Relaxed structures: P21/c Sr2B2O5(001) on Pca21 Bi2MoO6(100)

2 cells of Sr2B2O5(001) on 1 of Bi2MoO6(100), with [010] along [001]; the film is strained by +4.8% and +2.6% in the plane and −2.5% along its normal. The learned potential PET-MAD placed the film on the substrate, for up to three pairs of terminations. DFT then relaxed up to 6 Å on each side of the interface, with the rest of the substrate held and the rest of the film rigid, and the same atoms of each slab alone.

The interface (32 B, 28 Bi, 14 Mo, 164 O and 32 Sr atoms), relaxed in r2SCAN+rVV10:
270
Lattice="5.4732 0 0 0 16.1837 0 0 0 56" pbc="T T F"
O 1.624 3.781 7.011
O 3.43 8.178 7.118
O 3.705 16.052 7.209
O 3.981 12.137 7.39
O 3.804 5.355 7.72
O 0.824 13.597 7.692
Bi 5.026 7.144 7.85
Bi 5.065 1.064 8.254
Mo 2.658 4.096 8.322
O 0.509 10.443 8.278
Mo 5.419 12.181 8.342
Bi 2.826 14.689 8.54
Bi 2.803 9.565 8.625
O 3.338 2.436 8.719
O 1.487 16.095 9.542
O 1.557 4.737 9.557
O 4.358 8.046 9.671
O 1.954 12.257 9.651
O 1.628 8.136 9.763
O 4.222 16.116 9.86
O 4.722 12.564 9.97
O 4.208 4.489 10.208
O 0.53 2.418 10.577
Bi 2.562 1.271 10.938
O 3.418 10.359 10.863
Bi 0.109 9.263 11.075
Mo 2.841 12.104 11.149
Mo 0.1 4.115 11.206
Bi 2.722 6.794 11.205
Bi 5.439 14.885 11.32
O 3.192 13.905 11.528
O 0.62 5.869 11.622
O 2.038 3.732 12.292
O 1.507 11.815 12.276
O 1.528 0.029 12.434
O 4.361 8.111 12.457
O 4.282 0.02 12.574
O 1.613 8.12 12.563
O 4.769 3.781 12.762
O 4.203 11.854 12.859
O 0.512 13.889 13.52
O 3.339 5.826 13.59
Mo 2.839 4.055 13.845
Bi 0.076 6.828 13.797
Bi 2.755 14.916 13.779
Mo 0.102 12.129 13.94
Bi 0.018 1.268 14.006
Bi 2.813 9.356 13.988
O 0.602 10.358 14.195
O 3.249 2.294 14.264
O 1.467 4.33 14.925
O 2.032 12.403 15.022
O 4.35 8.064 15.222
O 1.545 16.163 15.21
O 1.613 8.064 15.3
O 4.282 16.163 15.312
O 4.769 12.403 15.5
O 4.203 4.33 15.596
O 0.512 2.294 16.258
O 3.339 10.358 16.327
Bi 2.755 1.268 16.516
Bi 0.076 9.356 16.534
Mo 2.839 12.129 16.582
Mo 0.102 4.055 16.677
Bi 2.813 6.828 16.725
Bi 0.018 14.916 16.743
O 0.602 5.826 16.932
O 3.249 13.889 17.001
O 1.467 11.854 17.663
O 2.032 3.781 17.759
O 1.545 0.02 17.947
O 4.282 0.02 18.049
O 1.613 8.12 18.037
O 4.35 8.12 17.959
O 4.769 3.781 18.237
O 4.203 11.854 18.334
O 0.512 13.889 18.995
O 3.339 5.826 19.064
Mo 2.839 4.055 19.319
Bi 0.076 6.828 19.271
Bi 2.755 14.916 19.253
Mo 0.102 12.129 19.414
Bi 0.018 1.268 19.48
Bi 2.813 9.356 19.462
O 3.249 2.294 19.739
O 0.602 10.358 19.669
O 1.467 4.33 20.4
O 2.032 12.403 20.497
O 4.373 8.068 20.695
O 1.555 16.155 20.728
O 1.624 8.079 20.819
O 4.305 16.125 20.794
O 4.201 4.443 20.987
O 4.781 12.421 20.966
O 3.343 10.333 21.668
O 0.534 2.324 21.921
Bi 0.074 9.374 22.026
Bi 2.815 1.21 22.064
Mo 0.005 4.06 22.123
Mo 2.844 12.073 22.051
Bi 2.879 6.952 22.28
Bi 5.425 14.925 22.268
O 0.85 5.601 22.572
O 3.369 13.723 22.665
O 1.483 11.772 23.122
O 4.418 8.072 23.445
O 1.533 0.099 23.499
O 4.301 0.101 23.528
O 4.597 3.865 23.617
O 1.629 8.107 23.639
O 4.381 11.397 23.72
O 2.191 2.827 24.229
Bi 0.228 1.484 24.555
O 3.027 5.818 24.624
Bi 0.201 6.801 24.595
O 0.63 13.809 24.621
Mo 0.01 12.099 24.883
Mo 2.811 4.164 25.315
Bi 2.297 14.975 25.401
O 1.218 11.042 25.693
Bi 2.31 9.158 26.03
O 0.858 0.124 26.077
O 0.447 8.304 26.142
O 4.4 12.379 26.22
O 4.151 3.64 26.3
O 1.47 4.428 26.392
O 2.055 14.275 27.593
O 1.884 9.897 28.034
O 2.473 7.118 28.185
Sr 0.14 3.763 28.357
Sr 0.14 11.878 28.354
Sr 0.083 16.142 28.383
Sr 0.101 7.825 28.505
O 1.67 1.84 28.582
B 2.857 13.741 28.59
O 4.182 9.926 28.841
O 4.169 13.982 28.818
O 4.097 1.941 28.923
B 2.947 6.059 28.878
O 4.278 5.769 28.995
B 2.852 9.752 29.014
B 2.814 1.561 29.204
O 2.122 12.853 29.434
O 1.99 5.234 29.605
O 2.366 9.508 30.298
O 2.824 0.707 30.377
B 2.002 4.374 30.753
B 2.022 12.283 30.753
O 0.567 16.102 30.778
O 0.661 7.993 30.962
B 1.978 8.315 30.987
B 1.914 15.996 30.985
O 0.762 3.908 31.122
O 0.733 11.959 31.092
Sr 4.715 5.96 31.431
Sr 4.681 14.037 31.4
Sr 4.7 1.993 31.504
O 3.108 4.088 31.492
O 3.107 12.08 31.529
Sr 4.589 9.992 31.571
O 2.961 7.716 31.703
O 2.493 15.087 31.798
O 0.167 6.018 33.621
O 0.167 14.11 33.621
Sr 1.881 3.714 33.74
Sr 1.881 11.806 33.74
O 0.433 1.578 33.832
O 0.433 9.67 33.832
O 3.52 1.829 33.931
O 3.52 9.921 33.931
Sr 2.054 7.736 34.013
Sr 2.054 15.828 34.013
B 4.711 1.395 34.451
B 4.711 9.487 34.451
B 4.842 5.449 34.566
B 4.842 13.541 34.566
O 3.485 5.566 34.676
O 3.485 13.658 34.676
O 0.142 4.614 35.453
O 0.142 12.706 35.453
O 4.563 0.643 35.644
O 4.563 8.735 35.644
O 1.219 7.78 36.42
O 1.219 15.872 36.42
B 5.337 7.898 36.531
B 5.337 15.99 36.531
B 5.468 3.86 36.646
B 5.468 11.952 36.646
Sr 2.648 5.613 37.084
Sr 2.648 13.705 37.084
O 1.186 3.429 37.167
O 1.186 11.521 37.167
O 4.272 3.674 37.263
O 4.272 11.766 37.263
Sr 2.825 1.542 37.358
Sr 2.825 9.633 37.358
O 4.537 7.333 37.478
O 4.537 15.425 37.478
O 1.804 5.649 39.377
O 1.804 13.74 39.377
Sr 0.087 3.342 39.5
Sr 0.087 11.433 39.5
O 1.535 1.205 39.59
O 1.535 9.297 39.59
O 3.921 1.458 39.69
O 3.921 9.55 39.69
Sr 5.388 7.363 39.769
Sr 5.388 15.455 39.769
B 2.731 1.022 40.209
B 2.731 9.114 40.209
B 2.602 5.079 40.322
B 2.602 13.17 40.322
O 3.958 5.194 40.434
O 3.958 13.286 40.434
O 1.827 4.24 41.206
O 1.827 12.332 41.206
O 2.88 0.267 41.4
O 2.88 8.358 41.4
O 0.748 7.41 42.177
O 0.748 15.502 42.177
B 2.105 7.524 42.288
B 2.105 15.616 42.288
B 1.974 3.488 42.4
B 1.974 11.58 42.4
Sr 4.789 5.24 42.843
Sr 4.789 13.332 42.843
O 0.782 3.058 42.919
O 0.782 11.15 42.919
O 3.169 3.303 43.019
O 3.169 11.395 43.019
Sr 4.618 1.17 43.112
Sr 4.618 9.262 43.112
O 2.902 6.955 43.233
O 2.902 15.047 43.233
O 0.187 5.322 45.101
O 0.187 13.414 45.101
O 0.45 0.85 45.322
Sr 1.895 2.962 45.267
O 0.45 8.941 45.322
Sr 1.895 11.054 45.267
O 3.54 1.095 45.495
Sr 2.043 6.967 45.509
O 3.54 9.187 45.495
Sr 2.043 15.059 45.509
B 4.744 0.616 45.946
B 4.744 8.708 45.946
B 4.896 4.749 46.07
B 4.896 12.841 46.07
O 3.529 4.813 46.153
O 3.529 12.905 46.153
O 0.222 4.01 46.996
O 0.222 12.102 46.996
O 4.611 7.851 47.058
O 4.611 15.943 47.058
O 1.23 6.969 47.969
O 1.23 15.061 47.969
B 0.075 3.042 48.072
B 5.338 7.059 48.058
B 0.075 11.133 48.072
B 5.338 15.151 48.058
O 1.295 2.572 48.445
O 1.295 10.664 48.445
Sr 2.778 4.754 48.48
Sr 2.778 12.845 48.48
Sr 2.898 0.755 48.556
O 4.322 2.76 48.551
Sr 2.898 8.847 48.556
O 4.322 10.852 48.551
O 4.476 6.551 48.954
O 4.476 14.643 48.954

The strained slab of P21/c Sr2B2O5(001) alone (32 B, 80 O and 32 Sr atoms), relaxed in r2SCAN+rVV10:
144
Lattice="5.4732 0 0 0 16.1837 0 0 0 34.56" pbc="T T F"
O 1.785 6.424 6.747
O 1.784 14.514 6.746
O 1.617 2.1 7.143
O 1.617 10.193 7.143
Sr 0.079 0.11 7.221
Sr 0.192 4.102 7.183
Sr 0.079 8.202 7.221
Sr 0.192 12.194 7.183
O 4.063 2.29 7.298
O 4.063 10.382 7.301
B 2.647 5.914 7.646
B 2.645 14.005 7.646
B 2.832 1.823 7.654
O 4.014 6 7.732
B 2.832 9.915 7.655
O 4.012 14.091 7.732
O 1.918 5.13 8.649
O 2.955 0.869 8.739
O 2.954 8.961 8.741
O 1.917 13.223 8.65
O 0.783 0.069 9.559
O 0.782 8.161 9.559
B 2.151 0.121 9.65
B 2.15 8.213 9.651
B 2.02 4.269 9.757
B 2.02 12.361 9.758
O 0.803 3.788 10.178
Sr 4.769 6.008 10.207
O 0.803 11.88 10.179
Sr 4.769 14.1 10.207
Sr 4.633 1.923 10.437
O 3.187 4.028 10.406
Sr 4.633 10.015 10.437
O 3.187 12.12 10.406
O 2.906 7.621 10.614
O 2.907 15.714 10.614
O 0.164 6.015 12.478
O 0.164 14.107 12.478
Sr 1.877 3.71 12.597
Sr 1.877 11.802 12.597
O 0.429 1.575 12.688
O 0.429 9.666 12.688
O 3.516 1.825 12.788
O 3.516 9.917 12.788
Sr 2.051 7.733 12.869
Sr 2.051 15.825 12.869
B 4.707 1.391 13.308
B 4.707 9.483 13.308
B 4.838 5.446 13.423
B 4.838 13.538 13.423
O 3.482 5.562 13.533
O 3.482 13.654 13.533
O 0.138 4.61 14.309
O 0.138 12.702 14.309
O 4.56 0.639 14.501
O 4.56 8.731 14.501
O 1.216 7.776 15.276
O 1.216 15.868 15.276
B 5.333 7.894 15.388
B 5.333 15.986 15.388
B 5.465 3.857 15.502
B 5.465 11.948 15.502
Sr 2.645 5.609 15.941
Sr 2.645 13.701 15.941
O 1.183 3.426 16.023
O 1.183 11.517 16.023
O 4.269 3.671 16.119
O 4.269 11.762 16.119
Sr 2.822 1.538 16.215
Sr 2.822 9.63 16.215
O 4.534 7.33 16.335
O 4.534 15.422 16.335
O 1.8 5.645 18.234
O 1.8 13.737 18.234
O 1.532 1.202 18.446
Sr 0.083 3.338 18.356
O 1.532 9.293 18.446
Sr 0.083 11.43 18.356
O 3.918 1.454 18.546
O 3.918 9.546 18.546
Sr 5.385 7.36 18.626
Sr 5.385 15.452 18.626
B 2.727 1.019 19.065
B 2.727 9.111 19.065
B 2.598 5.075 19.178
B 2.598 13.167 19.178
O 3.954 5.19 19.291
O 3.954 13.282 19.291
O 1.824 4.237 20.062
O 1.824 12.329 20.062
O 2.876 0.263 20.257
O 2.876 8.355 20.257
O 0.745 7.407 21.034
O 0.745 15.499 21.034
B 2.101 7.521 21.144
B 2.101 15.612 21.144
B 1.971 3.485 21.256
B 1.971 11.577 21.256
Sr 4.786 5.237 21.699
Sr 4.786 13.329 21.699
O 0.779 3.054 21.775
O 0.779 11.146 21.775
O 3.165 3.3 21.875
O 3.165 11.392 21.875
Sr 4.614 1.167 21.969
Sr 4.614 9.259 21.969
O 2.899 6.952 22.09
O 2.899 15.044 22.09
O 0.184 5.318 23.958
O 0.184 13.41 23.958
Sr 1.891 2.958 24.124
Sr 1.891 11.05 24.124
O 0.447 0.846 24.178
O 0.447 8.938 24.178
O 3.537 1.092 24.351
Sr 2.039 6.964 24.366
O 3.537 9.184 24.351
Sr 2.039 15.055 24.366
B 4.741 0.612 24.802
B 4.741 8.704 24.802
B 4.892 4.745 24.927
B 4.892 12.837 24.927
O 3.525 4.809 25.009
O 3.525 12.901 25.009
O 0.218 4.006 25.853
O 4.608 7.848 25.914
O 0.218 12.098 25.853
O 4.608 15.94 25.914
O 1.227 6.966 26.826
O 1.227 15.058 26.826
B 0.071 3.038 26.929
B 5.335 7.055 26.914
B 0.071 11.13 26.929
B 5.335 15.147 26.914
O 1.291 2.568 27.301
Sr 2.774 4.75 27.337
O 1.291 10.66 27.301
Sr 2.774 12.842 27.337
Sr 2.894 0.752 27.413
O 4.318 2.756 27.407
Sr 2.894 8.844 27.413
O 4.318 10.848 27.407
O 4.472 6.548 27.811
O 4.472 14.639 27.811

The interface (32 B, 28 Bi, 14 Mo, 164 O and 32 Sr atoms), relaxed in r2SCAN+rVV10:
270
Lattice="5.4732 0 0 0 16.1837 0 0 0 56" pbc="T T F"
O 1.388 3.936 7.05
O 3.586 8.004 7.132
O 0.902 16.088 7.163
O 3.848 11.896 7.513
O 0.733 13.334 7.467
O 3.807 5.182 7.745
Bi 5.079 6.893 7.959
Bi 2.241 14.816 8.03
Mo 2.512 4.048 8.33
Mo 5.298 12.094 8.417
Bi 0.128 1.257 8.621
Bi 2.868 9.384 8.626
O 0.443 10.417 8.593
O 2.944 2.339 8.667
O 1.526 4.748 9.65
O 4.346 7.994 9.711
O 1.915 12.646 9.668
O 1.549 16.076 9.732
O 1.623 8.059 9.831
O 4.31 16.15 9.787
O 4.697 12.695 9.993
O 4.221 4.329 10.208
O 0.606 2.365 10.709
O 3.387 10.49 10.704
Bi 2.805 1.182 11.049
Bi 0.122 9.237 11.088
Mo 2.813 12.214 11.118
Mo 0.114 4.093 11.246
Bi 2.712 6.739 11.288
Bi 5.445 14.879 11.318
O 0.562 5.871 11.664
O 3.238 13.934 11.66
O 1.498 11.825 12.235
O 2.051 3.772 12.324
O 1.563 0.031 12.488
O 4.346 8.113 12.49
O 4.282 0.02 12.61
O 1.613 8.12 12.598
O 4.769 3.781 12.798
O 4.203 11.854 12.895
O 3.339 5.826 13.625
O 0.512 13.889 13.555
Bi 0.076 6.828 13.832
Bi 2.755 14.916 13.814
Mo 2.839 4.055 13.88
Bi 0.018 1.268 14.041
Bi 2.813 9.356 14.023
Mo 0.102 12.129 13.975
O 0.602 10.358 14.23
O 3.249 2.294 14.299
O 1.467 4.33 14.96
O 2.032 12.403 15.057
O 1.545 16.163 15.245
O 1.613 8.064 15.335
O 4.35 8.064 15.257
O 4.282 16.163 15.347
O 4.769 12.403 15.535
O 4.203 4.33 15.632
O 0.512 2.294 16.293
O 3.339 10.358 16.362
Bi 2.755 1.268 16.551
Bi 0.076 9.356 16.57
Mo 2.839 12.129 16.617
Mo 0.102 4.055 16.712
Bi 2.813 6.828 16.76
Bi 0.018 14.916 16.778
O 0.602 5.826 16.967
O 3.249 13.889 17.037
O 1.467 11.854 17.698
O 2.032 3.781 17.794
O 1.545 0.02 17.983
O 4.35 8.12 17.994
O 4.282 0.02 18.084
O 1.613 8.12 18.073
O 4.769 3.781 18.272
O 4.203 11.854 18.369
O 0.512 13.889 19.03
O 3.339 5.826 19.099
Bi 0.076 6.828 19.307
Bi 2.755 14.916 19.288
Mo 2.839 4.055 19.354
Mo 0.102 12.129 19.449
Bi 0.018 1.268 19.515
Bi 2.813 9.356 19.497
O 0.602 10.358 19.704
O 3.249 2.294 19.774
O 1.467 4.33 20.435
O 2.032 12.403 20.532
O 4.333 8.049 20.721
O 1.594 8.077 20.83
O 1.549 16.132 20.784
O 4.292 16.105 20.774
O 4.772 12.442 21.004
O 4.234 4.328 21.071
O 0.526 2.216 21.681
O 3.253 10.339 21.703
Bi 2.7 1.34 22.044
Bi 0.039 9.32 22.068
Mo 2.855 12.081 22.087
Mo 0.07 3.946 22.191
Bi 5.455 14.936 22.184
Bi 2.796 6.882 22.265
O 0.646 5.636 22.604
O 3.378 13.854 22.648
O 1.547 11.892 23.231
O 1.962 3.375 23.442
O 4.295 8.044 23.422
O 4.376 0.152 23.489
O 4.631 3.534 23.629
O 1.52 8.073 23.578
O 4.37 11.44 23.647
O 1.648 0.247 23.822
O 0.169 13.957 24.534
Bi 0.07 6.84 24.647
O 3.098 5.782 24.669
Bi 3.076 15.085 24.774
Mo 5.268 12.272 24.923
Mo 2.599 4.09 24.981
Bi 0.033 1.453 25.099
Bi 2.058 9.488 25.774
O 3.692 3.073 25.946
O 1.117 4.189 25.887
O 1.051 11.388 25.926
O 0.23 8.543 25.974
O 4.316 0.066 26.092
O 4.05 12.457 26.145
O 1.185 1.655 27.661
O 1.92 9.409 27.891
Sr 5.068 3.958 27.984
O 3.507 5.869 28.029
O 1.074 5.976 28.303
Sr 5.036 7.862 28.344
Sr 5.331 12.243 28.367
O 1.266 14.219 28.375
Sr 4.957 16.08 28.424
B 2.053 2.161 28.62
B 2.347 6.246 28.633
O 3.386 1.995 28.795
B 2.603 10.197 28.805
O 3.941 10.205 28.913
O 3.645 13.86 28.871
B 2.403 14.402 29.066
O 1.305 2.981 29.577
O 1.724 10.953 29.605
O 2.619 7.107 29.786
O 2.463 15.305 30.183
B 1.533 3.767 30.747
B 1.828 7.837 30.728
O 0.464 7.923 30.668
B 1.741 11.745 30.8
O 0.237 16.096 30.773
B 1.598 16.179 30.901
O 0.499 12.206 31.149
Sr 4.34 2.08 31.288
O 2.754 4.038 31.276
Sr 4.483 10.007 31.344
O 0.376 4.188 31.353
Sr 4.263 6.045 31.543
O 2.854 11.935 31.532
Sr 4.306 14.09 31.504
O 2.258 0.815 31.745
O 2.604 8.409 31.695
O 5.275 1.944 33.572
O 5.275 10.036 33.572
Sr 1.516 4.249 33.692
Sr 1.516 12.341 33.692
O 0.068 6.385 33.783
O 0.068 14.476 33.783
O 3.155 6.134 33.883
O 3.155 14.226 33.883
Sr 1.689 0.226 33.964
Sr 1.689 8.318 33.964
B 4.346 6.568 34.403
B 4.346 14.659 34.403
B 4.476 2.513 34.518
B 4.476 10.605 34.518
O 3.12 2.397 34.627
O 3.12 10.489 34.627
O 5.25 3.349 35.404
O 5.25 11.441 35.404
O 4.198 7.319 35.596
O 4.198 15.411 35.596
O 0.854 0.183 36.371
O 0.854 8.275 36.371
B 4.972 0.065 36.483
B 4.972 8.157 36.483
B 5.103 4.102 36.597
B 5.103 12.194 36.597
Sr 2.283 2.35 37.036
Sr 2.283 10.442 37.036
O 0.821 4.533 37.118
O 0.821 12.625 37.118
O 3.907 4.288 37.214
O 3.907 12.38 37.214
Sr 2.46 6.421 37.309
Sr 2.46 14.513 37.309
O 4.172 0.629 37.429
O 4.172 8.721 37.429
O 1.439 2.314 39.328
O 1.439 10.406 39.328
Sr 5.195 4.621 39.451
O 1.17 6.757 39.541
Sr 5.195 12.713 39.451
O 1.17 14.849 39.541
O 3.556 6.505 39.641
O 3.556 14.597 39.641
Sr 5.023 0.599 39.721
Sr 5.023 8.691 39.721
B 2.365 6.94 40.16
B 2.365 15.032 40.16
B 2.236 2.884 40.273
B 2.236 10.976 40.273
O 3.592 2.769 40.385
O 3.592 10.86 40.385
O 1.462 3.722 41.157
O 1.462 11.814 41.157
O 2.514 7.696 41.351
O 2.514 15.788 41.351
O 0.383 0.552 42.128
O 0.383 8.644 42.128
B 1.74 0.439 42.239
B 1.74 8.53 42.239
B 1.609 4.474 42.351
B 1.609 12.566 42.351
Sr 4.424 2.722 42.794
Sr 4.424 10.814 42.794
O 0.417 4.905 42.87
O 0.417 12.996 42.87
O 2.804 4.659 42.97
O 2.804 12.751 42.97
Sr 4.253 6.792 43.063
Sr 4.253 14.884 43.063
O 2.537 1.007 43.184
O 2.537 9.099 43.184
O 5.295 2.641 45.053
O 5.295 10.732 45.053
Sr 1.53 5 45.219
Sr 1.53 13.092 45.219
O 0.085 7.113 45.273
O 0.085 15.205 45.273
O 3.175 6.867 45.446
O 3.175 14.959 45.446
Sr 1.678 0.996 45.46
Sr 1.678 9.087 45.46
B 4.379 7.347 45.897
B 4.379 15.439 45.897
B 4.531 3.214 46.021
B 4.531 11.306 46.021
O 3.163 3.15 46.104
O 3.163 11.241 46.104
O 5.33 3.953 46.948
O 5.33 12.044 46.948
O 4.246 0.111 47.009
O 4.246 8.203 47.009
O 0.865 0.993 47.92
O 0.865 9.085 47.92
B 4.973 0.904 48.009
B 5.183 4.921 48.023
B 4.973 8.995 48.009
B 5.183 13.013 48.023
Sr 2.413 3.209 48.431
O 0.93 5.391 48.396
Sr 2.413 11.301 48.431
O 0.93 13.483 48.396
O 3.957 5.203 48.502
Sr 2.533 7.207 48.508
O 3.957 13.294 48.502
Sr 2.533 15.299 48.508
O 4.111 1.411 48.905
O 4.111 9.503 48.905

The interface (32 B, 28 Bi, 14 Mo, 164 O and 32 Sr atoms), relaxed in r2SCAN+rVV10:
270
Lattice="5.4732 0 0 0 16.1837 0 0 0 56" pbc="T T F"
O 0.641 2.631 6.711
O 3.973 4.407 6.757
Bi 2.608 1.427 7.647
Mo 5.419 3.985 7.61
O 0.845 5.534 7.803
Bi 2.945 6.802 7.842
O 1.353 0.148 8.716
O 2.049 3.17 8.857
O 4.317 8.051 8.918
O 3.936 0.397 8.983
O 1.659 8 8.994
O 4.774 3.413 9.2
O 4.006 11.87 9.366
O 0.697 13.583 9.508
O 3.322 5.587 9.575
Bi 2.605 14.966 9.979
Bi 0.158 6.933 10.195
Bi 5.423 1.206 10.333
Mo 2.899 3.902 10.315
Bi 2.876 9.364 10.317
Mo 5.433 12.153 10.301
O 0.657 10.473 10.46
O 3.328 2.275 10.947
O 1.552 4.372 11.322
O 2 12.529 11.472
O 1.579 16.036 11.543
O 4.366 8.083 11.627
O 1.621 8.087 11.687
O 4.278 16.048 11.688
O 4.264 4.445 11.925
O 4.766 12.605 11.902
O 0.501 2.339 12.64
O 3.389 10.415 12.623
Bi 2.804 1.132 12.932
Bi 0.058 9.381 12.946
Mo 2.824 12.169 12.963
Mo 0.102 4.055 13.091
Bi 2.813 6.828 13.139
Bi 0.018 14.916 13.157
O 0.602 5.826 13.346
O 3.249 13.889 13.416
O 1.467 11.854 14.077
O 2.032 3.781 14.173
O 1.545 0.02 14.362
O 4.35 8.12 14.373
O 4.282 0.02 14.463
O 1.613 8.12 14.452
O 4.769 3.781 14.651
O 4.203 11.854 14.748
O 0.512 13.889 15.409
O 3.339 5.826 15.479
Mo 2.839 4.055 15.733
Bi 0.076 6.828 15.686
Bi 2.755 14.916 15.667
Mo 0.102 12.129 15.828
Bi 0.018 1.268 15.895
Bi 2.813 9.356 15.876
O 0.602 10.358 16.083
O 3.249 2.294 16.153
O 1.467 4.33 16.814
O 2.032 12.403 16.911
O 4.35 8.064 17.11
O 1.545 16.163 17.099
O 1.613 8.064 17.189
O 4.282 16.163 17.2
O 4.769 12.403 17.388
O 4.203 4.33 17.485
O 0.512 2.294 18.146
O 3.339 10.358 18.216
Bi 2.755 1.268 18.404
Bi 0.076 9.356 18.423
Mo 2.839 12.129 18.47
Mo 0.102 4.055 18.565
Bi 2.813 6.828 18.613
Bi 0.018 14.916 18.632
O 0.602 5.826 18.82
O 3.249 13.889 18.89
O 2.032 3.781 19.648
O 1.467 11.854 19.551
O 1.545 0.02 19.836
O 4.35 8.12 19.847
O 4.282 0.02 19.937
O 1.613 8.12 19.926
O 4.769 3.781 20.125
O 4.203 11.854 20.222
O 0.512 13.889 20.883
O 3.339 5.826 20.953
Bi 2.757 14.905 21.117
Mo 2.845 4.043 21.199
Bi 0.03 6.862 21.206
Bi 5.457 1.229 21.421
Bi 2.823 9.363 21.352
Mo 5.461 12.223 21.378
O 3.256 2.309 21.636
O 0.797 10.664 21.81
O 1.426 4.333 22.229
O 4.378 8.198 22.597
O 1.484 16.034 22.587
O 1.6 8.188 22.703
O 4.226 16.066 22.653
O 4.507 12.591 22.797
O 4.245 4.364 22.889
O 1.827 12.992 23.422
O 0.431 2.248 23.665
Mo 0.159 4.088 23.922
O 3.288 10.499 23.932
Bi 2.703 1.025 24.022
Bi 0.133 9.39 24.034
Bi 0.015 14.768 24.04
Bi 2.737 6.989 24.228
O 0.572 5.88 24.311
Mo 2.834 12.102 24.596
O 2.204 3.863 24.73
O 1.382 15.992 25.314
O 4.288 8.216 25.365
O 4.025 13.174 25.386
O 4.164 16.005 25.351
O 4.876 3.824 25.513
O 1.472 8.196 25.466
O 1.843 11.728 26.009
Bi 5.415 1.202 26.265
Mo 2.929 3.899 26.344
O 3.329 5.781 26.424
Bi 5.421 6.893 26.5
O 3.148 2.063 26.564
O 1.483 4.092 27.282
Sr 2.873 13.853 27.808
O 0.232 0.12 28.124
Sr 2.477 10.176 28.181
O 4.33 11.783 28.201
O 4.064 3.797 28.305
O 4.091 7.97 28.374
O 0.985 8.041 28.549
Sr 2.412 6.081 28.743
Sr 2.054 1.998 28.894
O 3.431 16.099 28.936
B 5.212 8.373 29.03
B 5.172 12.421 29.048
B 4.703 0.28 29.087
O 1.064 12.352 29.113
B 4.829 4.251 29.339
O 0.658 4.082 29.62
O 4.41 13.331 29.912
O 5.222 0.965 30.227
O 4.027 5.033 30.249
O 5.241 9.127 30.197
O 3.087 10.083 30.799
B 4.429 9.995 31.013
O 3.207 2.033 31.12
B 4.556 1.831 31.18
B 4.511 13.997 31.162
B 4.293 5.949 31.297
Sr 1.835 12.276 31.543
Sr 1.681 4.162 31.797
O 0.05 6.151 31.822
O 3.137 6.494 31.775
O 0.228 14.186 31.798
O 3.327 14.359 31.752
Sr 1.673 0.026 31.935
Sr 1.529 8.351 31.918
O 5.177 10.595 31.98
O 5.425 2.349 32.084
O 2.636 4.114 33.957
O 2.636 12.206 33.957
Sr 4.35 6.418 34.076
Sr 4.35 14.51 34.076
O 2.901 0.462 34.167
O 2.901 8.554 34.167
O 0.515 0.211 34.267
Sr 4.523 2.396 34.349
O 0.515 8.303 34.267
Sr 4.523 10.488 34.349
B 1.706 0.645 34.787
B 1.706 8.737 34.787
B 1.837 4.682 34.902
B 1.837 12.774 34.902
O 0.481 4.566 35.012
O 0.481 12.658 35.012
O 2.611 5.518 35.789
O 2.611 13.61 35.789
O 1.559 1.397 35.98
O 1.559 9.489 35.98
O 3.688 2.352 36.755
O 3.688 10.444 36.755
B 2.333 2.234 36.867
B 2.333 10.326 36.867
B 2.464 6.272 36.982
B 2.464 14.364 36.982
Sr 5.117 4.519 37.42
Sr 5.117 12.611 37.42
O 3.655 6.703 37.503
O 3.655 14.795 37.503
O 1.268 6.458 37.598
O 1.268 14.55 37.598
Sr 5.294 0.498 37.694
Sr 5.294 8.59 37.694
O 1.533 2.799 37.814
O 1.533 10.89 37.814
O 4.273 4.484 39.713
O 4.273 12.575 39.713
Sr 2.556 6.79 39.836
Sr 2.556 14.882 39.836
O 4.004 0.835 39.925
O 4.004 8.927 39.925
O 0.917 0.582 40.025
O 0.917 8.674 40.025
Sr 2.384 2.769 40.105
Sr 2.384 10.861 40.105
B 5.199 1.018 40.544
B 5.199 9.11 40.544
B 5.07 5.053 40.657
B 5.07 13.145 40.657
O 0.953 4.938 40.77
O 0.953 13.03 40.77
O 4.296 5.892 41.541
O 4.296 13.983 41.541
O 5.348 1.774 41.736
O 5.348 9.865 41.736
O 3.217 2.721 42.513
O 3.217 10.813 42.513
B 4.574 2.608 42.623
B 4.574 10.7 42.623
B 4.443 6.644 42.735
B 4.443 14.735 42.735
Sr 1.785 4.892 43.179
Sr 1.785 12.983 43.179
O 3.251 7.074 43.255
O 3.251 15.166 43.255
Sr 1.613 0.87 43.448
O 0.165 6.829 43.355
Sr 1.613 8.962 43.448
O 0.165 14.92 43.355
O 5.371 3.176 43.569
O 5.371 11.268 43.569
O 2.656 4.81 45.437
O 2.656 12.902 45.437
Sr 4.364 7.17 45.603
Sr 4.364 15.262 45.603
O 2.919 1.19 45.657
O 2.919 9.282 45.657
O 0.536 0.945 45.831
Sr 4.512 3.165 45.845
O 0.536 9.037 45.831
Sr 4.512 11.257 45.845
B 1.74 1.425 46.282
B 1.74 9.516 46.282
B 1.891 5.383 46.406
B 1.891 13.475 46.406
O 0.524 5.319 46.488
O 0.524 13.411 46.488
O 2.69 6.122 47.332
O 2.69 14.214 47.332
O 1.607 2.28 47.394
O 1.607 10.372 47.394
O 3.699 3.163 48.305
O 3.699 11.255 48.305
B 2.334 3.073 48.393
B 2.544 7.09 48.408
B 2.334 11.165 48.393
B 2.544 15.182 48.408
Sr 5.247 5.378 48.816
O 3.764 7.56 48.78
Sr 5.247 13.47 48.816
O 3.764 15.652 48.78
Sr 5.367 1.285 48.892
O 1.317 7.372 48.887
Sr 5.367 9.377 48.892
O 1.317 15.464 48.887
O 1.472 3.581 49.29
O 1.472 11.673 49.29
